Relaxed point defects in AgAsS (Pnma)

Each is one defect in a periodic cell, named by the atoms that it adds and removes. Nearby atoms may have rearranged, and its site needn't be the most stable one. Unless it was free, the lattice is the bulk crystal's, which may come from another functional.

One interstitial As atom (Ag16As17S16, charge -3), loosely relaxed in r2SCAN+rVV10:
49
Lattice="0 7.6383 -6.0266 0 -7.6383 -6.0266 -11.9742 0 0" pbc="T T T"
As -5.852 0.831 -11.125
S -7.982 1.006 -10.471
S -1.895 1.036 -10.266
As -11.658 1.051 -9.718
Ag -3.975 -3.115 -9.483
Ag -4.149 0.791 -9.212
Ag -8.111 -0.733 -8.629
Ag -8.107 2.739 -8.607
As -0.275 -1.115 -8.127
As -0.042 2.832 -7.981
S -4.216 2.855 -7.758
S -4.137 -1.189 -7.709
S -3.915 -4.8 -7.598
S -10.143 -1.156 -7.244
S -10.014 2.893 -6.984
As -6.167 -0.996 -6.849
As -6.225 2.815 -6.816
As -5.966 -4.826 -6.678
Ag -9.304 -6.039 -6.543
Ag -1.986 -1.639 -6.385
Ag -2.065 2.871 -6.38
Ag -1.753 -4.784 -6.323
Ag -9.356 -3.245 -6.144
Ag -10.175 0.748 -5.584
Ag -10.017 5.006 -5.523
As -11.308 -4.79 -5.436
As -5.909 0.911 -5.211
As -5.885 4.712 -5.182
As -5.832 -2.77 -5.066
S -2.148 0.699 -5.009
S -2.127 5.05 -5.037
S -7.944 0.892 -4.352
S -1.907 -2.968 -4.319
S -7.853 4.822 -4.189
S -7.827 -2.827 -4.125
As -0.165 0.802 -3.98
As -0.139 4.93 -4.022
As -11.675 -3.039 -3.707
Ag -4.045 1.081 -3.438
Ag -4.08 -2.704 -3.161
Ag -7.437 2.761 -2.673
S -10.068 2.934 -2.618
As -0.316 2.885 -2.608
Ag -8.121 -0.851 -2.464
As -0.326 -0.819 -2.086
S -4.118 -0.76 -1.615
S -10.226 -0.709 -1.145
As -6.159 -0.95 -0.76
Ag -1.979 -0.154 -0.343

One interstitial As atom (Ag16As17S16, charge +2, atomic moments summing to 0.7 μB), relaxed in r2SCAN+rVV10:
49
Lattice="0 7.6383 -6.0266 0 -7.6383 -6.0266 -11.9742 0 0" pbc="T T T"
As -5.907 0.956 -11.199
S -1.922 1.014 -10.471
S -7.904 0.984 -10.23
As -11.769 0.929 -9.599
Ag -3.873 -2.617 -9.493
Ag -4.216 0.926 -9.334
Ag -7.917 -0.904 -8.575
Ag -7.856 2.887 -8.55
S -4.737 -4.754 -8.247
As -0.044 -1.116 -8.112
As -0.026 2.864 -7.964
Ag -2.428 -4.705 -7.728
S -4.051 2.869 -7.72
S -4.025 -0.953 -7.64
S -10.193 -4.804 -7.327
S -9.997 -1.119 -7.222
S -9.945 2.845 -7.161
As -6.382 -4.772 -6.767
As -6.092 -0.951 -6.816
As -6.052 2.868 -6.77
Ag -1.905 6.939 -6.354
Ag -1.892 -1.24 -6.35
Ag -1.99 2.847 -6.322
Ag -9.818 0.828 -5.663
Ag -9.787 4.853 -5.665
As -1.151 -4.781 -5.551
Ag -10.041 -6.621 -5.492
Ag -10.059 -3.004 -5.513
As -5.914 -2.86 -5.176
As -5.817 0.925 -5.161
As -5.801 4.815 -5.169
S -1.831 0.807 -4.837
S -1.811 4.893 -4.845
S -1.91 -2.943 -4.432
S -7.914 -2.87 -4.218
S -7.817 0.919 -4.213
S -7.793 4.829 -4.204
As -11.745 0.82 -3.994
As -11.723 4.911 -4.003
As -11.76 -2.827 -3.557
Ag -3.896 0.761 -3.455
Ag -4.226 -2.836 -3.304
Ag -8.112 2.879 -2.661
Ag -7.897 -0.979 -2.556
As -0.027 2.873 -2.576
As -0.037 -0.795 -2.068
S -4.026 -0.935 -1.628
S -9.982 -0.825 -1.199
As -6.09 -0.951 -0.787

One interstitial As atom (Ag16As17S16, charge -2, atomic moments summing to 0.6 μB), relaxed in r2SCAN+rVV10:
49
Lattice="0 7.6383 -6.0266 0 -7.6383 -6.0266 -11.9742 0 0" pbc="T T T"
As -5.858 0.843 -11.132
S -7.989 0.965 -10.494
S -1.924 1.059 -10.262
As -11.711 1.045 -9.66
Ag -3.989 -3.095 -9.473
Ag -4.172 0.782 -9.225
Ag -8.12 -0.752 -8.616
Ag -8.134 2.694 -8.625
As -0.279 -1.121 -8.109
As -0.068 2.866 -7.944
S -4.215 2.855 -7.771
S -4.157 -1.183 -7.71
S -3.892 -4.805 -7.612
S -10.165 -1.106 -7.232
S -10.023 2.896 -6.981
As -6.179 -1.013 -6.836
As -6.231 2.827 -6.846
As -5.929 -4.817 -6.692
Ag -9.314 -6.084 -6.564
Ag -2.027 -1.473 -6.351
Ag -2.102 2.914 -6.354
Ag -1.729 -4.8 -6.35
Ag -9.422 -3.25 -6.214
Ag -10.12 0.784 -5.535
Ag -9.988 5.004 -5.521
As -11.31 -4.848 -5.401
As -5.904 0.921 -5.214
As -5.876 4.738 -5.201
As -5.859 -2.811 -5.059
S -2.121 0.764 -4.958
S -2.11 5.069 -4.991
S -1.866 -2.962 -4.403
S -7.909 0.889 -4.284
S -7.886 -2.893 -4.186
S -7.83 4.83 -4.183
As -0.129 0.806 -3.953
As -0.108 4.946 -4.025
As -11.667 -3.029 -3.709
Ag -4.064 1.059 -3.423
Ag -4.047 -2.736 -3.235
Ag -7.437 2.79 -2.647
As -0.273 2.901 -2.596
S -10.038 2.976 -2.594
Ag -8.126 -0.955 -2.495
As -0.338 -0.82 -2.08
S -4.091 -0.806 -1.646
S -10.231 -0.743 -1.177
As -6.137 -0.953 -0.808
Ag -1.984 -0.196 -0.303

One interstitial S atom (Ag16As16S17, charge +2), loosely relaxed in r2SCAN+rVV10:
49
Lattice="0 7.6383 -6.0266 0 -7.6383 -6.0266 -11.9742 0 0" pbc="T T T"
S -7.99 0.818 -11.184
S -1.989 0.947 -10.669
As -11.924 0.938 -9.786
Ag -3.931 -2.716 -9.466
Ag -4.191 0.942 -9.432
S -8.393 0.935 -9.2
Ag -8.043 3.252 -8.372
Ag -8.043 -1.386 -8.345
As -0.171 -1.026 -8.162
As -0.144 2.885 -8.154
S -3.914 -4.692 -7.895
S -4.127 2.849 -7.776
S -4.075 -0.903 -7.725
S -10.033 -4.819 -7.456
S -10.236 -1.144 -7.064
S -10.175 2.961 -7.085
As -5.919 -4.713 -6.952
As -6.067 -0.96 -6.777
As -6.085 2.984 -6.757
Ag -1.869 -4.948 -6.466
Ag -1.895 6.842 -6.474
Ag -1.978 -1.033 -6.363
Ag -2.036 2.908 -6.43
Ag -10.549 -6.627 -5.821
Ag -9.913 0.91 -5.682
Ag -9.944 -3.185 -5.567
Ag -10.009 4.959 -5.579
As -5.757 -6.654 -5.397
As -5.768 -2.886 -5.176
As -5.889 0.992 -5.161
As -5.788 4.915 -5.174
S -1.858 0.954 -4.856
S -1.881 4.864 -4.87
S -1.844 -2.998 -4.835
S -7.815 -2.92 -4.3
S -7.851 4.814 -4.321
S -7.885 0.967 -4.212
As -11.822 0.937 -3.928
As -11.886 4.793 -3.877
As -11.836 -2.948 -3.849
Ag -3.96 1.026 -3.504
Ag -3.914 -2.935 -3.427
Ag -7.898 -1.014 -2.632
Ag -7.819 2.95 -2.621
As -0.098 -0.963 -2.274
As -0.101 2.841 -2.286
S -3.928 -0.939 -1.905
S -10.063 -0.925 -1.337
As -5.929 -0.918 -0.975

One interstitial S atom (Ag16As16S17, charge +4), relaxed in r2SCAN+rVV10:
49
Lattice="0 7.6383 -6.0266 0 -7.6383 -6.0266 -11.9742 0 0" pbc="T T T"
As -5.934 0.746 -11.273
S -1.769 0.913 -10.869
S -7.901 0.925 -10.322
As -11.783 0.932 -9.854
Ag -4.005 -2.736 -9.544
Ag -3.946 0.982 -9.433
Ag -8.068 -0.926 -8.658
Ag -7.964 2.821 -8.651
As -0.109 -4.761 -8.178
As -0.096 -0.958 -8.21
As -0.118 2.849 -8.203
S -4.164 -4.783 -8.099
S -4.104 -0.884 -7.845
S -4.11 2.876 -7.62
S -10.093 2.853 -7.273
S -10.084 -4.81 -7.228
S -10.09 -0.948 -7.227
As -6.152 -0.801 -6.989
As -5.996 -4.811 -6.876
As -6.162 2.867 -6.807
Ag -2.09 -4.699 -6.519
Ag -1.98 -0.876 -6.497
Ag -1.916 2.813 -6.371
Ag -1.945 6.629 -6.449
Ag -10.007 -6.74 -5.635
Ag -9.998 -2.888 -5.643
Ag -9.998 0.971 -5.599
Ag -9.997 4.729 -5.6
As -5.949 -2.681 -5.274
As -5.891 0.97 -5.205
As -5.937 4.728 -5.163
S -3.976 -4.608 -4.897
S -1.78 -2.714 -4.777
S -1.859 0.909 -4.752
S -1.866 4.752 -4.779
S -7.889 -2.891 -4.293
S -7.885 0.95 -4.239
S -7.929 4.762 -4.203
As -11.782 -2.841 -3.803
As -11.838 0.949 -3.798
As -11.847 4.76 -3.817
Ag -4.015 0.804 -3.495
Ag -4.009 -2.849 -3.267
Ag -8.042 -0.985 -2.679
Ag -7.985 2.835 -2.597
As -0.071 -0.95 -2.147
S -4.119 -0.993 -1.744
S -10.048 -1.002 -1.21
As -6.19 -1.106 -0.906

One interstitial S atom (Ag16As16S17, charge -2), loosely relaxed in r2SCAN+rVV10:
49
Lattice="0 7.6383 -6.0266 0 -7.6383 -6.0266 -11.9742 0 0" pbc="T T T"
As -5.684 0.973 -11.274
S -0.527 1.003 -11.064
S -8.165 0.96 -10.588
As -11.911 -2.685 -9.805
Ag -4.178 -2.483 -9.548
As -11.199 1.023 -9.336
Ag -3.837 0.522 -9.238
Ag -8.039 -0.528 -8.597
Ag -8.082 2.452 -8.588
As -0.182 -4.691 -8.3
S -4.314 -4.576 -8.081
As -0.034 -0.954 -7.959
As -0.074 2.966 -7.927
S -4.125 2.717 -7.739
S -10.101 -4.661 -7.49
S -4.073 -1.067 -7.432
As -6.208 -4.809 -6.955
S -9.987 -1.115 -7.012
S -10.013 3.086 -7.001
As -6.172 2.818 -6.872
As -6.205 -0.922 -6.795
Ag -2.122 -4.702 -6.672
Ag -2.106 6.735 -6.633
Ag -2.088 3.17 -6.351
Ag -1.847 -1.066 -6.194
Ag -10.163 -6.656 -5.937
S -3.412 -6.609 -5.557
Ag -10.023 0.981 -5.606
Ag -10.049 -3.152 -5.455
Ag -10.026 5.112 -5.454
As -6.009 -2.953 -5.256
As -5.932 4.887 -5.324
As -5.905 0.976 -5.175
S -1.967 1.057 -4.819
S -1.963 -3.083 -4.696
S -1.965 5.062 -4.691
S -7.923 -3.068 -4.166
S -7.914 0.996 -4.24
S -7.852 5.02 -4.24
As -11.925 1.011 -3.895
As -11.92 -2.964 -3.769
Ag -4.176 -3.196 -3.54
Ag -4.032 0.946 -3.38
Ag -7.967 3.035 -2.759
Ag -7.962 -1.022 -2.743
As -0.19 -0.955 -2.28
S -4.258 -1.161 -2.033
S -10.111 -1.003 -1.472
As -6.166 -0.882 -0.943

One interstitial S atom (Ag16As16S17, charge +1, atomic moments summing to 0.7 μB), loosely relaxed in r2SCAN+rVV10:
49
Lattice="0 7.6383 -6.0266 0 -7.6383 -6.0266 -11.9742 0 0" pbc="T T T"
S -8.002 0.843 -11.195
S -2 0.955 -10.647
As -11.921 0.942 -9.789
Ag -3.93 -2.735 -9.471
Ag -4.209 0.944 -9.424
S -8.407 0.941 -9.214
Ag -8.035 3.268 -8.374
Ag -8.044 -1.391 -8.337
As -0.171 -1.018 -8.162
As -0.155 2.877 -8.155
S -3.905 -4.707 -7.881
S -4.115 2.852 -7.76
S -4.088 -0.914 -7.728
S -10.019 -4.815 -7.459
S -10.224 -1.14 -7.076
S -10.179 2.966 -7.099
As -5.915 -4.716 -6.958
As -6.078 -0.977 -6.773
As -6.086 2.972 -6.764
Ag -1.85 -4.956 -6.465
Ag -1.871 6.862 -6.465
Ag -1.987 -1.021 -6.379
Ag -2.018 2.917 -6.423
Ag -10.572 -6.643 -5.841
Ag -9.92 0.914 -5.677
Ag -9.98 -3.187 -5.557
Ag -10.016 4.968 -5.57
As -5.766 -6.659 -5.395
As -5.766 -2.893 -5.174
As -5.883 0.989 -5.161
As -5.78 4.9 -5.176
S -1.875 4.873 -4.855
S -1.847 -2.989 -4.836
S -1.866 0.956 -4.841
S -7.829 -2.915 -4.325
S -7.85 4.832 -4.337
S -7.885 0.974 -4.221
As -11.823 0.94 -3.928
As -11.877 4.802 -3.863
As -11.845 -2.942 -3.843
Ag -3.972 1.005 -3.497
Ag -3.915 -2.943 -3.438
Ag -7.875 -1.013 -2.63
Ag -7.807 2.967 -2.624
As -0.097 -0.962 -2.273
As -0.093 2.836 -2.283
S -3.912 -0.957 -1.881
S -10.051 -0.937 -1.361
As -5.923 -0.936 -0.969

One interstitial S atom (Ag16As16S17, charge -1, atomic moments summing to 0.7 μB), loosely relaxed in r2SCAN+rVV10:
49
Lattice="0 7.6383 -6.0266 0 -7.6383 -6.0266 -11.9742 0 0" pbc="T T T"
S -8.015 0.979 -10.475
As -11.904 -2.709 -9.828
Ag -4.169 -2.504 -9.515
As -11.257 1.033 -9.463
Ag -3.793 0.441 -9.071
Ag -8.007 -0.59 -8.574
Ag -8.093 2.525 -8.541
As -0.192 -4.695 -8.312
S -4.282 -4.628 -8.077
As -0.08 -0.937 -8.053
As -0.135 2.931 -7.991
S -4.14 2.709 -7.73
S -10.116 -4.64 -7.481
S -4.085 -1.181 -7.34
S -10.036 -1.065 -7.098
As -6.217 -4.766 -7.017
S -10.089 3.029 -7.038
As -6.169 2.822 -6.831
As -6.219 -0.939 -6.74
Ag -2.142 -4.597 -6.631
Ag -2.103 6.815 -6.511
Ag -2.103 3.167 -6.339
Ag -1.806 -1.08 -6.213
Ag -9.898 -6.69 -5.988
Ag -10.032 0.954 -5.602
Ag -10.105 -3.087 -5.499
Ag -10.035 5.092 -5.492
As -5.721 -6.647 -5.396
S -0.466 -6.569 -5.258
S -3.474 -6.508 -5.313
As -5.912 4.883 -5.315
As -6.032 -2.964 -5.235
As -5.911 0.975 -5.138
S -1.946 1.047 -4.839
S -1.966 5.052 -4.686
S -1.998 -3.035 -4.647
S -7.863 5.014 -4.278
S -7.979 -3.064 -4.201
S -7.93 0.99 -4.233
As -11.919 0.998 -3.885
As -11.938 -2.95 -3.764
Ag -4.216 -3.204 -3.515
Ag -3.994 0.904 -3.404
Ag -7.955 -1.031 -2.754
Ag -8.011 3.051 -2.786
As -0.214 -0.949 -2.266
S -4.169 -1.146 -1.983
S -10.118 -1.036 -1.49
As -6.131 -0.94 -0.991

Ag in place of one As atom (Ag17As15S16, charge +2), relaxed in r2SCAN+rVV10:
48
Lattice="0 7.6383 -6.0266 0 -7.6383 -6.0266 -11.9742 0 0" pbc="T T T"
As -5.912 0.953 -11.196
S -1.92 0.914 -10.976
S -7.925 1.004 -10.22
Ag -11.872 0.97 -9.746
Ag -3.914 0.971 -9.53
Ag -4.013 -2.86 -9.409
Ag -7.9 -0.971 -8.637
Ag -7.927 2.964 -8.601
As -0.191 -4.789 -8.21
As -0.095 -1.087 -8.234
As -0.079 2.999 -8.196
S -4.088 -4.8 -7.774
S -4.052 -0.921 -7.793
S -4.054 2.824 -7.796
S -10.146 -4.661 -7.273
S -10.06 -0.965 -7.336
S -10.06 2.916 -7.266
As -6.104 -4.8 -6.855
As -6.064 -0.953 -6.87
As -6.059 2.835 -6.855
Ag -1.918 -1.012 -6.459
Ag -1.92 2.837 -6.435
Ag -2.079 6.604 -6.395
Ag -2.013 -4.73 -6.347
Ag -9.665 -6.652 -5.904
Ag -10.055 0.949 -5.687
Ag -10.017 -2.775 -5.595
Ag -9.936 4.783 -5.599
As -5.886 -2.866 -5.214
As -5.893 0.944 -5.183
As -5.843 4.748 -5.187
S -1.906 0.916 -4.787
S -1.892 4.707 -4.783
S -1.907 -2.83 -4.73
S -7.894 -2.815 -4.273
S -7.928 0.949 -4.299
S -7.851 4.739 -4.239
As -11.845 4.709 -3.859
As -11.866 -2.786 -3.802
As -11.868 0.957 -3.84
Ag -4.058 -2.911 -3.43
Ag -4.03 0.95 -3.426
Ag -7.987 -0.911 -2.576
Ag -7.998 2.804 -2.572
As -0.198 -0.903 -2.157
S -4.145 -0.986 -1.783
S -10.143 -0.998 -1.248
As -6.13 -0.99 -0.807

Ag in place of one As atom (Ag17As15S16, charge -2), relaxed in r2SCAN+rVV10:
48
Lattice="0 7.6383 -6.0266 0 -7.6383 -6.0266 -11.9742 0 0" pbc="T T T"
As -5.789 0.957 -11.131
S -7.92 0.964 -10.446
As -11.813 -2.822 -9.776
Ag -0.595 0.951 -9.7
Ag -4.066 -2.606 -9.431
Ag -3.773 0.919 -9.31
Ag -7.876 -0.781 -8.599
Ag -7.882 2.72 -8.605
As -0.163 -4.713 -8.238
As -11.968 -0.967 -8.203
As -11.971 2.863 -8.195
S -4.164 -4.664 -7.916
S -3.966 -0.92 -7.563
S -3.976 2.814 -7.597
S -10.14 -4.533 -7.248
S -9.939 -0.937 -7.226
S -9.942 2.824 -7.22
As -6.077 -4.809 -6.83
As -6.047 -0.914 -6.797
As -6.048 2.83 -6.799
Ag -2.019 -4.584 -6.566
Ag -2.008 6.485 -6.558
Ag -9.408 -6.685 -6.391
Ag -1.706 -1.149 -6.365
Ag -1.737 3.087 -6.388
Ag -10.069 0.934 -5.53
Ag -9.953 -2.689 -5.432
Ag -9.951 4.577 -5.432
S -2.352 -6.687 -5.291
As -5.852 -2.879 -5.18
As -5.849 4.807 -5.191
As -5.843 0.959 -5.104
S -1.817 0.961 -4.809
S -1.882 -2.966 -4.621
S -1.888 4.866 -4.614
S -7.815 -2.882 -4.152
S -7.888 0.962 -4.228
S -7.813 4.816 -4.159
As -11.81 -2.926 -3.745
As -11.842 0.953 -3.733
Ag -4.056 -3.1 -3.403
Ag -3.89 0.955 -3.42
Ag -8.012 -0.895 -2.495
Ag -7.987 2.833 -2.508
As -0.172 -1.023 -2.224
S -4.161 -1.051 -1.88
S -10.157 -1.196 -1.208
As -6.083 -0.911 -0.811

Ag in place of one As atom (Ag17As15S16, charge -4), loosely relaxed in r2SCAN+rVV10:
48
Lattice="0 7.6383 -6.0266 0 -7.6383 -6.0266 -11.9742 0 0" pbc="T T T"
As -5.795 0.919 -11.076
Ag -3.343 0.871 -10.955
S -8.947 0.964 -10.198
As -11.839 -2.579 -9.772
Ag -11.422 0.969 -9.568
Ag -4.152 -2.567 -9.384
Ag -8.037 -0.549 -8.466
As -0.166 -4.587 -8.389
Ag -8.051 2.449 -8.436
As -0.047 -0.934 -7.97
As -0.063 2.878 -7.994
S -4.191 -4.654 -7.9
S -4.098 -0.763 -7.677
S -4.08 2.701 -7.673
S -10.109 -4.64 -7.476
S -10.029 -1.118 -6.939
S -10.054 3.058 -6.945
As -6.114 -4.922 -6.763
As -6.113 -0.919 -6.816
As -6.105 2.804 -6.818
Ag -2.008 6.47 -6.663
Ag -2.042 -4.722 -6.646
Ag -1.976 3.26 -6.383
Ag -1.979 -1.156 -6.34
Ag -10.452 -6.73 -6.156
S -1.04 -6.733 -5.492
Ag -10.075 0.969 -5.524
Ag -9.906 -3.145 -5.411
Ag -9.951 5.097 -5.421
As -5.867 -2.954 -5.19
As -5.889 4.83 -5.196
As -5.883 0.945 -5.111
S -1.94 1.016 -4.867
S -1.935 -3.081 -4.671
S -1.954 5.005 -4.561
S -7.907 0.965 -4.196
S -7.784 -3.082 -4.094
S -7.813 4.977 -4.114
As -11.842 -3.139 -3.793
As -11.948 0.991 -3.81
Ag -4.075 -3.166 -3.391
Ag -3.947 0.948 -3.37
Ag -7.857 -1.016 -2.613
Ag -7.873 2.937 -2.588
As -0.185 -1.122 -2.427
S -4.183 -1.083 -1.88
S -10.124 -1.116 -1.52
As -6.118 -0.85 -0.75

Ag in place of one As atom (Ag17As15S16, charge -1, atomic moments summing to 0.7 μB), relaxed in r2SCAN+rVV10:
48
Lattice="0 7.6383 -6.0266 0 -7.6383 -6.0266 -11.9742 0 0" pbc="T T T"
S -2.302 0.93 -11.276
As -5.809 0.961 -11.147
S -7.924 0.969 -10.437
As -11.818 -2.817 -9.798
Ag -0.594 0.971 -9.661
Ag -4.057 -2.651 -9.419
Ag -3.822 0.913 -9.331
Ag -7.855 -0.799 -8.622
Ag -7.873 2.745 -8.619
As -0.147 -4.712 -8.223
As -11.971 -0.964 -8.172
As -11.97 2.878 -8.144
S -4.13 -4.688 -7.884
S -3.981 -0.923 -7.588
S -3.99 2.815 -7.634
S -10.121 -4.524 -7.252
S -9.933 -0.924 -7.255
S -9.937 2.831 -7.225
As -6.068 -4.803 -6.83
As -6.054 -0.916 -6.798
As -6.05 2.833 -6.806
Ag -2.005 -4.605 -6.526
Ag -2.027 6.469 -6.542
Ag -9.399 -6.673 -6.388
Ag -1.743 -1.118 -6.36
Ag -1.788 3.011 -6.368
Ag -10.036 0.936 -5.555
Ag -9.969 -2.674 -5.456
Ag -9.94 4.598 -5.446
As -5.863 -2.872 -5.18
As -5.838 4.794 -5.191
As -5.85 0.962 -5.113
S -1.828 0.946 -4.782
S -1.887 -2.949 -4.633
S -1.892 4.834 -4.642
S -7.835 -2.87 -4.17
S -7.886 0.959 -4.22
S -7.806 4.804 -4.171
As -11.816 -2.918 -3.752
As -11.828 0.955 -3.761
Ag -4.061 -3.066 -3.41
Ag -3.917 0.964 -3.42
Ag -7.999 -0.907 -2.497
Ag -7.971 2.836 -2.512
As -0.161 -1.011 -2.196
S -4.154 -1.036 -1.873
S -10.142 -1.184 -1.204
As -6.081 -0.922 -0.806

Ag in place of one As atom (Ag17As15S16, charge -3, atomic moments summing to 0.7 μB), loosely relaxed in r2SCAN+rVV10:
48
Lattice="0 7.6383 -6.0266 0 -7.6383 -6.0266 -11.9742 0 0" pbc="T T T"
As -5.835 0.939 -11.102
Ag -3.369 1.004 -10.922
S -8.994 0.995 -10.062
As -11.848 -2.638 -9.819
Ag -11.487 0.973 -9.578
Ag -4.054 -2.618 -9.418
Ag -8.019 -0.611 -8.47
Ag -8.045 2.549 -8.407
As -0.077 -0.988 -8.019
As -0.06 2.868 -7.966
S -4.181 -4.668 -7.892
S -4.078 -0.798 -7.717
S -4.097 2.66 -7.73
S -10.128 -4.625 -7.492
S -10.057 -1.155 -6.993
S -10.09 3.036 -6.901
As -6.131 -4.906 -6.796
As -6.09 -0.938 -6.845
As -6.088 2.803 -6.818
Ag -2.035 -4.565 -6.616
Ag -2.042 6.685 -6.617
Ag -1.985 -1.213 -6.372
Ag -2.03 3.031 -6.337
Ag -10.293 -6.669 -6.108
Ag -10.025 0.898 -5.566
S -1.045 -6.591 -5.456
Ag -9.984 -3.116 -5.407
Ag -9.914 5.1 -5.411
As -5.889 -2.951 -5.209
As -5.841 4.82 -5.199
As -5.869 0.925 -5.133
S -1.936 0.913 -4.845
S -1.918 4.974 -4.714
S -1.952 -3.026 -4.593
S -7.888 0.925 -4.21
S -7.82 -3.079 -4.138
S -7.775 4.96 -4.132
As -11.919 0.934 -3.841
As -11.862 -3.082 -3.727
Ag -4.136 -3.148 -3.383
Ag -3.976 0.954 -3.376
Ag -7.842 -1.055 -2.613
Ag -7.897 2.914 -2.624
As -0.182 3.001 -2.379
As -0.158 -1.063 -2.328
S -4.171 -1.081 -1.876
S -10.085 -1.076 -1.461
As -6.106 -0.867 -0.751

Ag in place of one S atom (Ag17As16S15, charge +1), loosely relaxed in r2SCAN+rVV10:
48
Lattice="0 7.6383 -6.0266 0 -7.6383 -6.0266 -11.9742 0 0" pbc="T T T"
As -5.919 0.948 -11.212
S -1.844 0.957 -10.799
Ag -8.19 0.982 -10.126
As -11.84 0.956 -9.799
Ag -4.015 0.943 -9.503
Ag -4.021 -2.861 -9.447
Ag -7.938 -1.359 -8.479
Ag -7.95 3.278 -8.443
As -0.11 -4.762 -8.213
As -0.094 -0.977 -8.203
As -0.101 2.886 -8.198
S -4.079 -4.786 -7.799
S -4.031 -0.944 -7.782
S -4.028 2.839 -7.792
S -10.037 -4.723 -7.32
S -10.038 -0.888 -7.303
S -10.052 2.804 -7.281
As -6.087 -4.835 -6.85
As -6.034 -0.964 -6.853
As -6.027 2.86 -6.851
Ag -1.978 -4.784 -6.456
Ag -1.979 6.714 -6.471
Ag -1.926 -0.939 -6.431
Ag -1.933 2.888 -6.427
Ag -10.39 -6.678 -5.812
Ag -10.068 -2.812 -5.637
Ag -10.068 4.752 -5.644
Ag -9.988 0.943 -5.534
As -5.831 -2.903 -5.231
As -5.844 0.946 -5.188
As -5.83 4.796 -5.22
S -1.897 -2.871 -4.774
S -1.893 0.967 -4.766
S -1.902 4.807 -4.768
S -7.895 -2.901 -4.369
S -7.896 4.779 -4.37
S -7.852 0.944 -4.252
As -11.865 4.774 -3.854
As -11.864 -2.859 -3.849
As -11.862 0.96 -3.83
Ag -4.019 -2.894 -3.436
Ag -4.01 0.928 -3.42
Ag -7.882 -1.024 -2.633
Ag -7.897 2.915 -2.627
As -0.112 -0.96 -2.192
S -4.087 -0.98 -1.768
S -10.035 -0.986 -1.307
As -6.092 -0.918 -0.81

Ag in place of one S atom (Ag17As16S15, charge -1), relaxed in r2SCAN+rVV10:
48
Lattice="0 7.6383 -6.0266 0 -7.6383 -6.0266 -11.9742 0 0" pbc="T T T"
S -1.917 0.966 -10.687
Ag -7.683 -0.126 -10.32
As -11.846 0.947 -9.795
Ag -4.056 -2.822 -9.589
Ag -4.169 0.897 -9.557
Ag -8.181 2.239 -9.094
As -0.041 -4.778 -8.186
As -0.321 -0.975 -8.156
As -0.151 2.86 -8.15
S -3.981 -4.733 -7.918
Ag -8.609 -0.203 -7.874
S -4.303 -0.98 -7.824
S -4.165 2.772 -7.827
S -9.92 -4.824 -7.413
S -10.073 3.008 -7.308
As -6.018 -4.835 -6.993
As -6.232 2.804 -6.985
S -10.576 -1.132 -6.769
As -6.311 -1.002 -6.845
Ag -1.948 -4.911 -6.473
Ag -2.244 -0.954 -6.403
Ag -2.063 2.903 -6.43
Ag -1.91 6.82 -6.443
Ag -9.978 1.148 -5.634
Ag -9.998 4.857 -5.577
As -5.746 -6.791 -5.528
Ag -9.906 -3.343 -5.411
As -5.797 4.769 -5.422
Ag -9.818 -6.388 -5.345
As -5.833 -2.994 -5.26
As -5.922 0.943 -5.276
S -1.784 -2.914 -4.839
S -1.836 0.97 -4.78
S -1.855 4.827 -4.79
S -7.764 5.02 -4.389
S -7.773 -3.106 -4.152
S -7.898 0.983 -4.247
As -11.814 -2.92 -3.776
As -11.802 0.985 -3.83
As -11.839 4.806 -3.804
Ag -3.943 -3.075 -3.59
Ag -4.04 0.947 -3.539
Ag -7.815 3.081 -2.764
Ag -7.917 -1.032 -2.647
As -11.967 -0.901 -2.122
S -3.794 -1.09 -2.027
S -9.959 -0.791 -1.182
As -5.841 -0.968 -1.125

Ag in place of one S atom (Ag17As16S15, charge -2, atomic moments summing to 0.6 μB), loosely relaxed in r2SCAN+rVV10:
48
Lattice="0 7.6383 -6.0266 0 -7.6383 -6.0266 -11.9742 0 0" pbc="T T T"
S -1.979 0.975 -10.633
Ag -7.708 -0.097 -10.377
As -11.858 0.937 -9.807
Ag -4.033 -2.735 -9.586
Ag -4.231 0.871 -9.49
Ag -8.163 2.222 -9.109
As -0.04 -4.772 -8.212
As -0.146 2.857 -8.151
As -0.317 -0.985 -8.136
S -3.985 -4.709 -7.97
Ag -8.621 -0.211 -7.926
S -4.327 -0.984 -7.768
S -4.231 2.751 -7.794
S -9.923 -4.806 -7.437
S -10.067 3.053 -7.3
As -6.013 -4.852 -7.006
As -6.323 2.747 -6.982
S -10.564 -1.15 -6.752
As -6.354 -1.036 -6.824
Ag -1.957 -5.005 -6.511
Ag -1.909 6.902 -6.465
Ag -2.252 -0.98 -6.378
Ag -2.092 2.916 -6.447
Ag -9.958 1.169 -5.668
As -5.69 -6.782 -5.546
Ag -9.946 4.887 -5.535
Ag -9.866 -3.364 -5.392
As -5.73 4.786 -5.441
Ag -9.801 -6.329 -5.324
As -5.961 0.903 -5.286
As -5.802 -3.034 -5.247
S -1.773 -2.975 -4.875
S -1.839 0.97 -4.788
S -1.852 4.865 -4.824
S -7.693 5.04 -4.376
S -7.922 0.963 -4.223
S -7.736 -3.104 -4.122
As -11.812 -2.935 -3.784
As -11.796 0.993 -3.849
As -11.844 4.821 -3.811
Ag -3.903 -3.142 -3.577
Ag -4.065 0.947 -3.56
Ag -7.81 3.094 -2.783
Ag -7.938 -1.04 -2.606
S -3.797 -1.106 -2.056
As -11.939 -0.874 -2.117
As -5.835 -0.954 -1.12
S -9.957 -0.745 -1.122
